Relaxed structures from a DFT study of a 5-layer stack of InSe in AbbA BccB AbbA BccB AbbA stacking; sites lettered from the bottom, anions in capitals

They can include metastable forms, forms that only their symmetry keeps from distorting, and reference structures, such as a clean host or a free molecule. Many lattices were held, and may come from another functional.

A free-standing sheet (10 In and 10 Se atoms), relaxed in r2SCAN+rVV10:
20
Lattice="3.4685 -2.0026 0 3.4685 2.0026 0 0 0 54" pbc="T T F"
Se 0 0 7.396
In 2.312 0 8.676
In 2.312 0 11.464
Se 0 0 12.744
Se 2.312 0 15.867
In 4.625 0 17.145
In 4.625 0 19.933
Se 2.312 0 21.211
Se 0 0 24.327
In 2.312 0 25.606
In 2.312 0 28.394
Se 0 0 29.673
Se 2.312 0 32.789
In 4.625 0 34.067
In 4.625 0 36.855
Se 2.312 0 38.133
Se 0 0 41.256
In 2.312 0 42.536
In 2.312 0 45.324
Se 0 0 46.604

A free-standing sheet (10 In and 10 Se atoms), relaxed in rev-vdW-DF2:
20
Lattice="3.4942 -2.0174 0 3.4942 2.0174 0 0 0 54" pbc="T T F"
Se 0 0 7.47
In 2.329 0 8.768
In 2.329 0 11.572
Se 0 0 12.874
Se 2.329 0 15.885
In 4.659 0 17.184
In 4.659 0 19.989
Se 2.329 0 21.289
Se 0 0 24.296
In 2.329 0 25.597
In 2.329 0 28.403
Se 0 0 29.704
Se 2.329 0 32.711
In 4.659 0 34.011
In 4.659 0 36.816
Se 2.329 0 38.115
Se 0 0 41.126
In 2.329 0 42.428
In 2.329 0 45.232
Se 0 0 46.53

A free-standing sheet (10 In and 10 Se atoms), relaxed in optB86b-vdW:
20
Lattice="3.4831 -2.011 0 3.4831 2.011 0 0 0 54" pbc="T T F"
Se 0 0 7.455
In 2.322 0 8.759
In 2.322 0 11.557
Se 0 0 12.864
Se 2.322 0 15.876
In 4.644 0 17.18
In 4.644 0 19.979
Se 2.322 0 21.284
Se 0 0 24.294
In 2.322 0 25.601
In 2.322 0 28.399
Se 0 0 29.706
Se 2.322 0 32.716
In 4.644 0 34.021
In 4.644 0 36.82
Se 2.322 0 38.124
Se 0 0 41.136
In 2.322 0 42.443
In 2.322 0 45.241
Se 0 0 46.545

A free-standing sheet (10 In and 10 Se atoms), relaxed in LDA:
20
Lattice="3.422 -1.9757 0 3.422 1.9757 0 0 0 54" pbc="T T F"
Se 0 0 7.975
In 2.281 0 9.256
In 2.281 0 11.999
Se 0 0 13.286
Se 2.281 0 16.155
In 4.563 0 17.44
In 4.563 0 20.184
Se 2.281 0 21.469
Se 0 0 24.341
In 2.281 0 25.628
In 2.281 0 28.372
Se 0 0 29.659
Se 2.281 0 32.531
In 4.563 0 33.816
In 4.563 0 36.56
Se 2.281 0 37.845
Se 0 0 40.714
In 2.281 0 42.001
In 2.281 0 44.744
Se 0 0 46.025
